Relaxed surfaces of W2C (Pbcn)

Miller indices refer to the conventional cell with roughly a = 4.8 Å, b = 6.1 Å, c = 5.2 Å. A slab's termination, or an adsorbate's site, needn't be the most stable one. Unless it was free, the lattice is the bulk crystal's, which may come from another functional.

A (111) slab (12 C and 24 W atoms), relaxed in RPBE:
36
Lattice="7.0861 0 0 3.2025 7.066 0 0 0 23.6624" pbc="T T F"
W 3.614 4.352 7.641
C 7.689 1.881 8.166
W 7.89 4.005 8.18
C 9.249 5.666 8.154
W 5.637 2.085 8.39
W 2.651 1.821 8.727
C 5.785 6.824 8.986
W 3.671 6.981 8.998
C 4.133 3.306 9.226
W 7.856 6.732 9.358
W 5.664 4.801 9.567
W 2.652 4.476 10.209
W 7.573 2.593 10.434
W 4.665 2.288 10.972
W 2.416 0.36 11.176
C 4.544 0.2 11.396
C 6.099 3.808 11.409
W 6.66 0.051 11.621
W 7.513 5.255 12.041
C 0.987 1.498 12.253
C 2.542 5.106 12.266
W 4.671 4.946 12.487
W 2.422 3.018 12.69
W 6.599 2.713 13.228
W 4.434 0.829 13.453
W 1.423 0.505 14.095
W 9.519 5.639 14.305
C 2.953 2 14.437
W 6.618 5.391 14.665
C 4.503 5.548 14.677
W 4.435 3.485 14.935
W 8.536 3.221 15.272
W 6.282 1.301 15.482
C 6.483 3.425 15.496
C 8.126 6.706 15.509
W 3.472 0.954 16.021

A (111) slab with C added as an adsorbate (13 C and 24 W atoms), relaxed in RPBE with the first 23 atoms held:
37
Lattice="7.0861 0 0 3.2025 7.066 0 0 0 23.6624" pbc="T T F"
W 3.614 4.352 6.391
C 7.689 1.881 6.916
W 7.89 4.005 6.93
C 9.249 5.666 6.904
W 5.637 2.085 7.14
W 2.651 1.821 7.477
C 5.785 6.824 7.736
W 3.671 6.981 7.748
C 4.133 3.306 7.976
W 7.856 6.732 8.108
W 5.664 4.801 8.317
W 2.652 4.476 8.959
W 7.573 2.593 9.184
W 4.665 2.288 9.722
W 2.416 0.36 9.926
C 4.544 0.2 10.146
C 6.099 3.808 10.159
W 6.66 0.051 10.371
W 7.513 5.255 10.791
C 0.987 1.498 11.003
C 2.542 5.106 11.016
W 4.671 4.946 11.237
W 2.422 3.018 11.44
W 6.586 2.704 11.982
W 4.439 0.822 12.198
W 1.39 0.497 12.829
C 2.997 1.997 13.137
W 9.499 5.698 13.051
W 6.622 5.399 13.406
C 4.495 5.526 13.397
W 4.432 3.485 13.71
W 8.516 3.16 14.039
C 6.462 3.431 14.192
C 8.096 6.777 14.256
W 6.35 1.29 14.4
W 3.297 0.965 14.787
C 1.223 1.178 15.034
